Relaxed structures: F-43m LuNiSb(110) on R-3m KPrS2(10-14)

4 cells of LuNiSb(110) on 3 of KPrS2(10-14), with [1-10] along [20-2-1]; the film is strained by +1.8% and +0.0% in the plane and −0.5% along its normal. The learned potential PET-MAD placed the film on the substrate, for up to three pairs of terminations. DFT then relaxed up to 6 Å on each side of the interface, with the rest of the substrate held and the rest of the film rigid, and the same atoms of each slab alone.

The interface (18 K, 44 Lu, 44 Ni, 18 Pr, 36 S and 44 Sb atoms), relaxed in r2SCAN+rVV10:
204
Lattice="0 8.7677 0 -12.6218 0 0 0 0 53.76" pbc="T T F"
S -12.62 1.022 6.761
S -8.413 1.022 6.761
S -4.206 1.022 6.761
K -10.515 7.359 6.829
K -6.308 7.359 6.829
K -2.101 7.359 6.829
Pr -10.518 2.86 7.012
Pr -6.311 2.86 7.012
Pr -2.104 2.86 7.012
S -8.415 4.882 7.056
S -4.208 4.882 7.056
S 0 4.882 7.056
S -10.519 3.033 9.819
S -6.312 3.033 9.819
S -2.105 3.033 9.819
K -8.416 0.628 9.934
K -4.209 0.628 9.934
K -0.002 0.628 9.934
Pr -8.417 5.048 9.921
Pr -4.209 5.048 9.921
Pr -0.002 5.048 9.921
S -10.523 7.008 10.081
S -6.316 7.008 10.081
S -2.109 7.008 10.081
S -8.414 5.134 12.847
S -4.207 5.134 12.847
S 0 5.134 12.847
K -10.518 2.711 13.001
K -6.311 2.711 13.001
K -2.104 2.711 13.001
Pr -10.518 7.095 13.001
Pr -6.311 7.095 13.001
Pr -2.104 7.095 13.001
S -8.414 0.288 13.154
S -4.207 0.288 13.154
S 0 0.288 13.154
S -10.518 7.153 15.88
S -6.311 7.153 15.88
S -2.104 7.153 15.88
Pr -8.414 0.346 16.034
Pr -4.207 0.346 16.034
Pr 0 0.346 16.034
K -8.414 4.73 16.034
K -4.207 4.73 16.034
K 0 4.73 16.034
S -10.518 2.307 16.188
S -6.311 2.307 16.188
S -2.104 2.307 16.188
K -10.524 6.733 18.821
S -8.4 0.413 18.887
S -0.026 0.414 18.908
S -4.219 0.406 18.98
Pr -10.517 2.39 18.981
Pr -2.12 2.349 19.166
Pr -6.327 2.377 19.165
S -8.36 4.33 19.151
S -0.077 4.324 19.182
K -6.312 6.745 19.172
K -2.122 6.756 19.198
S -4.212 4.289 19.617
S -10.514 2.449 21.69
S -10.542 6.387 21.664
K -8.643 0.013 21.986
Pr -12.46 4.469 21.99
Pr -8.623 4.492 22.037
K -12.397 0.029 22.14
S -6.566 2.435 22.204
K -4.27 0.038 22.317
S -1.931 2.44 22.253
S -6.547 6.395 22.405
S -1.929 6.342 22.461
Pr -4.29 4.419 22.583
Lu -7.408 2.296 24.892
Lu -1.261 2.294 24.946
Lu -7.393 6.639 24.938
Sb -10.648 2.314 25.037
Sb -10.61 6.644 25.046
Lu -1.247 6.653 25.006
Ni -9.054 4.468 25.145
Ni -9.103 0.098 25.222
Sb -4.289 2.297 25.181
Sb -4.269 6.664 25.232
Ni -2.792 0.1 25.335
Ni -2.798 4.48 25.359
Lu -10.64 0.099 27.236
Sb -7.47 0.099 27.187
Sb -1.125 0.106 27.228
Lu -10.643 4.477 27.25
Sb -7.471 4.471 27.201
Sb -1.118 4.47 27.246
Lu -4.363 0.1 27.317
Ni -12.259 2.289 27.273
Ni -5.975 2.292 27.262
Lu -4.359 4.476 27.334
Ni -12.255 6.67 27.29
Ni -5.968 6.665 27.29
Ni -9.066 0.098 29.435
Sb -10.653 2.287 29.433
Lu -7.513 2.286 29.414
Lu -1.191 2.286 29.425
Ni -9.067 4.479 29.438
Sb -10.65 6.674 29.433
Lu -7.515 6.674 29.418
Lu -1.192 6.675 29.422
Ni -2.749 0.098 29.456
Sb -4.347 2.286 29.462
Ni -2.745 4.479 29.465
Sb -4.347 6.675 29.465
Lu -10.648 0.097 31.612
Sb -7.49 0.097 31.61
Lu -4.338 0.097 31.612
Sb -1.18 0.097 31.61
Ni -12.225 2.289 31.612
Ni -5.914 2.289 31.612
Lu -10.648 4.481 31.612
Sb -7.49 4.48 31.61
Lu -4.338 4.481 31.612
Sb -1.18 4.48 31.61
Ni -12.225 6.673 31.612
Ni -5.914 6.673 31.612
Ni -9.069 0.097 33.793
Ni -2.758 0.097 33.793
Sb -10.646 2.289 33.791
Lu -7.493 2.289 33.793
Sb -4.335 2.289 33.791
Lu -1.182 2.289 33.793
Ni -9.069 4.481 33.793
Ni -2.758 4.481 33.793
Sb -10.646 6.672 33.791
Lu -7.493 6.672 33.793
Sb -4.335 6.672 33.791
Lu -1.182 6.672 33.793
Lu -10.648 0.097 35.973
Sb -7.49 0.097 35.972
Lu -4.338 0.097 35.973
Sb -1.18 0.097 35.972
Ni -12.225 2.289 35.973
Ni -5.914 2.289 35.973
Lu -10.648 4.481 35.973
Sb -7.49 4.48 35.972
Lu -4.338 4.481 35.973
Sb -1.18 4.48 35.972
Ni -12.225 6.673 35.973
Ni -5.914 6.673 35.973
Ni -9.069 0.097 38.154
Ni -2.758 0.097 38.154
Sb -10.646 2.289 38.153
Lu -7.493 2.289 38.154
Sb -4.335 2.289 38.153
Lu -1.182 2.289 38.154
Ni -9.069 4.481 38.154
Ni -2.758 4.481 38.154
Sb -10.646 6.672 38.153
Lu -7.493 6.672 38.154
Sb -4.335 6.672 38.153
Lu -1.182 6.672 38.154
Lu -10.648 0.097 40.335
Sb -7.49 0.097 40.334
Lu -4.338 0.097 40.335
Sb -1.18 0.097 40.334
Ni -12.225 2.289 40.335
Ni -5.914 2.289 40.335
Lu -10.648 4.481 40.335
Sb -7.49 4.48 40.334
Lu -4.338 4.481 40.335
Sb -1.18 4.48 40.334
Ni -12.225 6.673 40.335
Ni -5.914 6.673 40.335
Ni -9.067 0.095 42.513
Ni -2.756 0.095 42.513
Sb -10.65 2.288 42.507
Lu -7.498 2.289 42.506
Sb -4.339 2.288 42.507
Lu -1.187 2.289 42.506
Ni -9.067 4.478 42.513
Ni -2.756 4.478 42.513
Sb -10.65 6.671 42.507
Lu -7.498 6.673 42.506
Sb -4.339 6.671 42.507
Lu -1.187 6.673 42.506
Lu -10.658 0.094 44.705
Sb -7.477 0.097 44.694
Lu -4.347 0.094 44.705
Sb -1.166 0.097 44.694
Ni -12.246 2.287 44.685
Ni -5.935 2.287 44.685
Lu -10.658 4.478 44.705
Sb -7.477 4.481 44.694
Lu -4.347 4.478 44.705
Sb -1.166 4.481 44.694
Ni -12.246 6.671 44.685
Ni -5.935 6.671 44.685
Ni -9.104 0.095 46.708
Ni -2.794 0.095 46.708
Ni -9.104 4.479 46.708
Ni -2.794 4.479 46.708
Lu -7.48 2.292 46.873
Lu -1.169 2.292 46.873
Lu -7.48 6.676 46.873
Lu -1.169 6.676 46.873
Sb -10.62 2.286 46.953
Sb -4.309 2.286 46.953
Sb -10.62 6.67 46.953
Sb -4.309 6.67 46.953

The strained slab of F-43m LuNiSb(110) alone (44 Lu, 44 Ni and 44 Sb atoms), relaxed in r2SCAN+rVV10:
132
Lattice="0 8.7677 0 -12.6218 0 0 0 0 35.84" pbc="T T F"
Sb -10.654 2.295 6.935
Sb -4.344 2.295 6.935
Sb -10.654 6.678 6.935
Sb -4.344 6.678 6.935
Lu -7.525 2.295 7.065
Lu -1.214 2.295 7.065
Lu -7.525 6.679 7.065
Lu -1.214 6.679 7.065
Ni -9.113 0.102 7.228
Ni -2.802 0.102 7.228
Ni -9.113 4.486 7.228
Ni -2.802 4.486 7.228
Lu -10.681 0.102 9.189
Sb -7.495 0.103 9.204
Lu -4.37 0.102 9.189
Sb -1.184 0.103 9.204
Ni -12.307 2.295 9.22
Ni -5.996 2.295 9.22
Lu -10.681 4.486 9.189
Sb -7.495 4.487 9.204
Lu -4.37 4.486 9.189
Sb -1.184 4.487 9.204
Ni -12.307 6.678 9.22
Ni -5.996 6.678 9.22
Ni -9.087 0.103 11.392
Ni -2.776 0.103 11.392
Sb -10.674 2.295 11.382
Lu -7.529 2.295 11.383
Sb -4.363 2.295 11.382
Lu -1.218 2.295 11.383
Ni -9.087 4.487 11.392
Ni -2.776 4.487 11.392
Sb -10.674 6.678 11.382
Lu -7.529 6.678 11.383
Sb -4.363 6.678 11.382
Lu -1.218 6.678 11.383
Lu -10.672 0.103 13.56
Sb -7.514 0.103 13.558
Lu -4.361 0.103 13.56
Sb -1.203 0.103 13.558
Ni -12.248 2.295 13.559
Ni -5.937 2.295 13.559
Lu -10.672 4.487 13.56
Sb -7.514 4.487 13.558
Lu -4.361 4.487 13.56
Sb -1.203 4.487 13.558
Ni -12.248 6.679 13.559
Ni -5.937 6.679 13.559
Ni -9.092 0.103 15.74
Ni -2.781 0.103 15.74
Sb -10.669 2.295 15.739
Lu -7.516 2.295 15.74
Sb -4.358 2.295 15.739
Lu -1.205 2.295 15.74
Ni -9.092 4.487 15.74
Ni -2.781 4.487 15.74
Sb -10.669 6.678 15.739
Lu -7.516 6.678 15.74
Sb -4.358 6.678 15.739
Lu -1.205 6.678 15.74
Lu -10.672 0.103 17.921
Sb -7.514 0.103 17.919
Lu -4.361 0.103 17.921
Sb -1.203 0.103 17.919
Ni -12.248 2.295 17.921
Ni -5.937 2.295 17.921
Lu -10.672 4.487 17.921
Sb -7.514 4.487 17.919
Lu -4.361 4.487 17.921
Sb -1.203 4.487 17.919
Ni -12.248 6.679 17.921
Ni -5.937 6.679 17.921
Ni -9.092 0.103 20.102
Ni -2.781 0.103 20.102
Sb -10.669 2.295 20.1
Lu -7.516 2.295 20.102
Sb -4.358 2.295 20.1
Lu -1.205 2.295 20.102
Ni -9.092 4.487 20.102
Ni -2.781 4.487 20.102
Sb -10.669 6.678 20.1
Lu -7.516 6.678 20.102
Sb -4.358 6.678 20.1
Lu -1.205 6.678 20.102
Lu -10.672 0.103 22.283
Sb -7.514 0.103 22.281
Lu -4.361 0.103 22.283
Sb -1.203 0.103 22.281
Ni -12.248 2.295 22.283
Ni -5.937 2.295 22.283
Lu -10.672 4.487 22.283
Sb -7.514 4.487 22.281
Lu -4.361 4.487 22.283
Sb -1.203 4.487 22.281
Ni -12.248 6.679 22.283
Ni -5.937 6.679 22.283
Ni -9.09 0.101 24.461
Ni -2.779 0.101 24.461
Sb -10.673 2.294 24.455
Lu -7.521 2.295 24.454
Sb -4.362 2.294 24.455
Lu -1.21 2.295 24.454
Ni -9.09 4.484 24.461
Ni -2.779 4.484 24.461
Sb -10.673 6.678 24.455
Lu -7.521 6.679 24.454
Sb -4.362 6.678 24.455
Lu -1.21 6.679 24.454
Sb -7.5 0.103 26.641
Sb -1.19 0.103 26.641
Ni -12.269 2.293 26.633
Ni -5.958 2.293 26.633
Sb -7.5 4.487 26.641
Sb -1.19 4.487 26.641
Ni -12.269 6.677 26.633
Ni -5.958 6.677 26.633
Lu -10.681 0.1 26.652
Lu -4.37 0.1 26.652
Lu -10.681 4.484 26.652
Lu -4.37 4.484 26.652
Ni -9.128 0.101 28.656
Ni -2.817 0.101 28.656
Ni -9.128 4.485 28.656
Ni -2.817 4.485 28.656
Lu -7.503 2.298 28.821
Lu -1.192 2.298 28.821
Lu -7.503 6.682 28.821
Lu -1.192 6.682 28.821
Sb -10.643 2.292 28.901
Sb -4.332 2.292 28.901
Sb -10.643 6.676 28.901
Sb -4.332 6.676 28.901
